Relaxed structures: F-43m NbRuSb(110) on Fd-3m Si(110)

3 cells of NbRuSb(110) on 4 of Si(110), with [1-1-2] along [1-10]; the film is strained by +2.0% and +2.0% in the plane and −1.8% along its normal. The learned potential PET-MAD placed the film on the substrate, for up to three pairs of terminations. DFT then relaxed up to 6 Å on each side of the interface, with the rest of the substrate held and the rest of the film rigid, and the same atoms of each slab alone.

The interface (8 H, 33 Nb, 33 Ru, 33 Sb and 96 Si atoms), relaxed in r2SCAN+rVV10:
203
Lattice="7.6806 0 0 0 10.862 0 0 0 60.48" pbc="T T F"
H 0.008 2.223 7.332
H 3.848 2.223 7.332
H 1.932 4.58 7.332
H 5.772 4.58 7.332
H 0.008 7.654 7.332
H 3.848 7.654 7.332
H 1.932 10.011 7.332
H 5.772 10.011 7.332
Si 1.927 0.02 8.548
Si 5.768 0.02 8.548
Si 0.008 1.355 8.549
Si 3.849 1.355 8.549
Si 1.927 5.451 8.548
Si 5.768 5.451 8.548
Si 0.008 6.786 8.549
Si 3.849 6.786 8.549
Si 0.006 2.723 10.448
Si 3.846 2.723 10.448
Si 1.927 4.077 10.447
Si 5.767 4.077 10.447
Si 0.006 8.154 10.448
Si 3.846 8.154 10.448
Si 1.927 9.508 10.447
Si 5.767 9.508 10.447
Si 1.922 0.004 12.362
Si 5.763 0.004 12.362
Si 0.004 1.359 12.361
Si 3.844 1.359 12.361
Si 1.922 5.435 12.362
Si 5.763 5.435 12.362
Si 0.004 6.79 12.361
Si 3.844 6.79 12.361
Si 0 2.716 14.275
Si 3.84 2.716 14.275
Si 1.92 4.073 14.275
Si 5.76 4.073 14.275
Si 0 8.146 14.275
Si 3.84 8.146 14.275
Si 1.92 9.504 14.275
Si 5.76 9.504 14.275
Si 1.92 0 16.195
Si 5.76 0 16.195
Si 0 1.358 16.195
Si 3.84 1.358 16.195
Si 1.92 5.431 16.195
Si 5.76 5.431 16.195
Si 0 6.789 16.195
Si 3.84 6.789 16.195
Si 0 2.716 18.116
Si 3.84 2.716 18.116
Si 1.92 4.073 18.116
Si 5.76 4.073 18.116
Si 0 8.146 18.116
Si 3.84 8.146 18.116
Si 1.92 9.504 18.116
Si 5.76 9.504 18.116
Si 1.92 0 20.036
Si 5.76 0 20.036
Si 0 1.358 20.036
Si 3.84 1.358 20.036
Si 1.92 5.431 20.036
Si 5.76 5.431 20.036
Si 0 6.789 20.036
Si 3.84 6.789 20.036
Si 0 2.716 21.956
Si 3.84 2.716 21.956
Si 1.92 4.073 21.956
Si 5.76 4.073 21.956
Si 0 8.146 21.956
Si 3.84 8.146 21.956
Si 1.92 9.504 21.956
Si 5.76 9.504 21.956
Si 1.92 0 23.876
Si 5.76 0 23.876
Si 0 1.358 23.876
Si 3.84 1.358 23.876
Si 1.92 5.431 23.876
Si 5.76 5.431 23.876
Si 0 6.789 23.876
Si 3.84 6.789 23.876
Si 3.886 2.725 25.756
Si 7.672 2.701 25.811
Si 1.938 4.041 25.765
Si 5.761 4.102 25.825
Si 3.877 8.149 25.793
Si 7.642 8.16 25.814
Si 1.931 9.471 25.835
Si 5.753 9.55 25.818
Si 1.911 5.587 27.509
Si 2.049 0.003 27.746
Si 0.053 1.268 27.695
Si 3.896 1.403 27.673
Si 7.625 6.782 27.723
Si 5.738 5.364 27.842
Si 3.845 6.876 27.776
Si 5.799 10.791 27.832
Si 7.567 2.828 29.403
Si 3.39 2.792 29.503
Si 1.627 4.453 29.484
Si 3.391 8.523 29.46
Si 5.786 9.144 29.621
Si 5.433 3.91 29.788
Si 7.541 7.43 29.97
Si 2.346 10.594 30.094
Ru 4.21 9.587 31.534
Nb 4.121 1.441 31.605
Ru 6.57 2.409 31.593
Nb 6.553 5.343 31.584
Ru 1.364 5.921 31.554
Sb 4.003 6.751 31.563
Nb 1.557 8.629 31.588
Sb 6.78 10.643 31.57
Sb 1.372 3.301 31.897
Sb 5.349 3.333 33.74
Nb 5.381 8.718 33.684
Ru 0.276 9.621 33.739
Sb 2.829 10.508 33.701
Nb 0.215 1.429 33.783
Ru 2.842 2.338 33.771
Nb 2.802 5.118 33.755
Ru 5.371 6.023 33.776
Sb 0.231 6.932 33.784
Nb 4.105 1.463 35.873
Ru 6.662 2.352 35.869
Sb 1.511 3.294 35.891
Nb 6.656 5.093 35.88
Ru 1.551 5.987 35.874
Sb 4.067 6.935 35.897
Nb 1.548 8.723 35.872
Ru 4.1 9.612 35.858
Sb 6.626 10.513 35.883
Nb 0.264 1.465 38.006
Ru 2.832 2.362 38.009
Sb 5.358 3.293 38.01
Nb 2.824 5.086 38.006
Ru 5.392 5.983 38.009
Sb 0.238 6.914 38.01
Nb 5.384 8.706 38.006
Ru 0.271 9.604 38.009
Sb 2.798 10.535 38.01
Nb 4.104 1.465 40.14
Ru 6.672 2.362 40.143
Sb 1.518 3.293 40.144
Nb 6.664 5.086 40.14
Ru 1.552 5.983 40.143
Sb 4.078 6.914 40.144
Nb 1.544 8.706 40.14
Ru 4.112 9.604 40.143
Sb 6.638 10.535 40.144
Nb 0.264 1.465 42.274
Ru 2.832 2.362 42.277
Sb 5.358 3.293 42.278
Nb 2.824 5.086 42.274
Ru 5.392 5.983 42.277
Sb 0.238 6.914 42.278
Nb 5.384 8.706 42.274
Ru 0.271 9.604 42.277
Sb 2.798 10.535 42.278
Nb 4.104 1.465 44.409
Ru 6.672 2.362 44.412
Sb 1.518 3.293 44.412
Nb 6.664 5.086 44.409
Ru 1.552 5.983 44.412
Sb 4.078 6.914 44.412
Nb 1.544 8.706 44.409
Ru 4.112 9.604 44.412
Sb 6.638 10.535 44.412
Nb 0.264 1.465 46.543
Ru 2.832 2.362 46.546
Sb 5.358 3.293 46.546
Nb 2.824 5.086 46.543
Ru 5.392 5.983 46.546
Sb 0.238 6.914 46.546
Nb 5.384 8.706 46.543
Ru 0.271 9.604 46.546
Sb 2.798 10.535 46.546
Nb 4.117 1.456 48.647
Nb 6.677 5.077 48.647
Nb 1.557 8.698 48.647
Ru 6.673 2.359 48.651
Sb 1.525 3.287 48.698
Ru 1.553 5.98 48.651
Sb 4.085 6.908 48.698
Ru 4.113 9.601 48.651
Sb 6.645 10.528 48.698
Sb 5.34 3.303 50.744
Sb 0.22 6.924 50.744
Sb 2.78 10.544 50.744
Ru 2.873 2.331 50.823
Ru 5.433 5.952 50.823
Ru 0.312 9.572 50.823
Nb 0.243 1.479 50.877
Nb 2.803 5.1 50.877
Nb 5.364 8.721 50.877
Nb 4.155 1.424 52.787
Ru 6.653 2.375 52.761
Nb 6.715 5.045 52.787
Ru 1.533 5.995 52.761
Nb 1.595 8.666 52.787
Ru 4.093 9.616 52.761
Sb 1.589 3.237 53.08
Sb 4.149 6.857 53.08
Sb 6.709 10.478 53.08

The strained slab of F-43m NbRuSb(110) alone (33 Nb, 33 Ru and 33 Sb atoms), relaxed in r2SCAN+rVV10:
99
Lattice="7.6806 0 0 0 10.862 0 0 0 35.84" pbc="T T F"
Sb 1.68 3.22 7.076
Sb 4.24 6.84 7.076
Sb 6.801 10.461 7.076
Nb 4.176 1.464 7.408
Ru 6.68 2.402 7.427
Nb 6.737 5.085 7.408
Ru 1.559 6.022 7.427
Nb 1.616 8.706 7.409
Ru 4.12 9.643 7.427
Nb 0.256 1.509 9.311
Nb 2.816 5.129 9.311
Nb 5.376 8.75 9.311
Ru 2.898 2.354 9.363
Ru 5.459 5.975 9.363
Ru 0.338 9.595 9.363
Sb 5.364 3.332 9.453
Sb 0.243 6.952 9.453
Sb 2.804 10.573 9.453
Nb 4.152 1.475 11.545
Ru 6.7 2.382 11.541
Sb 1.558 3.305 11.499
Nb 6.713 5.096 11.545
Ru 1.58 6.003 11.541
Sb 4.118 6.925 11.5
Nb 1.592 8.716 11.545
Ru 4.14 9.624 11.541
Sb 6.678 10.546 11.5
Nb 0.296 1.484 13.651
Ru 2.864 2.381 13.654
Sb 5.391 3.312 13.655
Nb 2.856 5.105 13.651
Ru 5.424 6.002 13.654
Sb 0.27 6.933 13.655
Nb 5.417 8.725 13.651
Ru 0.304 9.623 13.654
Sb 2.83 10.554 13.655
Nb 4.137 1.484 15.785
Ru 6.704 2.381 15.788
Sb 1.55 3.312 15.789
Nb 6.697 5.105 15.785
Ru 1.584 6.002 15.788
Sb 4.111 6.933 15.789
Nb 1.576 8.725 15.785
Ru 4.144 9.623 15.788
Sb 6.671 10.554 15.789
Nb 0.296 1.484 17.919
Ru 2.864 2.381 17.922
Sb 5.391 3.312 17.923
Nb 2.856 5.105 17.919
Ru 5.424 6.002 17.922
Sb 0.27 6.933 17.923
Nb 5.417 8.725 17.919
Ru 0.304 9.623 17.922
Sb 2.83 10.554 17.923
Nb 4.137 1.484 20.053
Ru 6.704 2.381 20.056
Sb 1.55 3.312 20.057
Nb 6.697 5.105 20.053
Ru 1.584 6.002 20.056
Sb 4.111 6.933 20.057
Nb 1.576 8.725 20.053
Ru 4.144 9.623 20.056
Sb 6.671 10.554 20.057
Nb 0.296 1.484 22.188
Ru 2.864 2.381 22.191
Sb 5.391 3.312 22.191
Nb 2.856 5.105 22.188
Ru 5.424 6.002 22.191
Sb 0.27 6.933 22.191
Nb 5.417 8.725 22.188
Ru 0.304 9.623 22.191
Sb 2.83 10.554 22.191
Nb 4.149 1.475 24.291
Ru 6.706 2.378 24.296
Sb 1.557 3.306 24.343
Nb 6.71 5.096 24.291
Ru 1.585 5.999 24.296
Sb 4.117 6.927 24.343
Nb 1.589 8.717 24.291
Ru 4.146 9.62 24.296
Sb 6.677 10.547 24.343
Sb 5.373 3.322 26.389
Sb 0.252 6.943 26.389
Sb 2.813 10.563 26.389
Nb 0.276 1.498 26.522
Ru 2.905 2.35 26.467
Nb 2.836 5.119 26.522
Ru 5.465 5.971 26.467
Nb 5.396 8.74 26.522
Ru 0.345 9.591 26.467
Nb 4.188 1.444 28.432
Ru 6.686 2.394 28.406
Nb 6.748 5.064 28.432
Ru 1.565 6.014 28.406
Nb 1.627 8.685 28.432
Ru 4.125 9.635 28.406
Sb 1.621 3.256 28.725
Sb 4.182 6.876 28.725
Sb 6.742 10.497 28.725
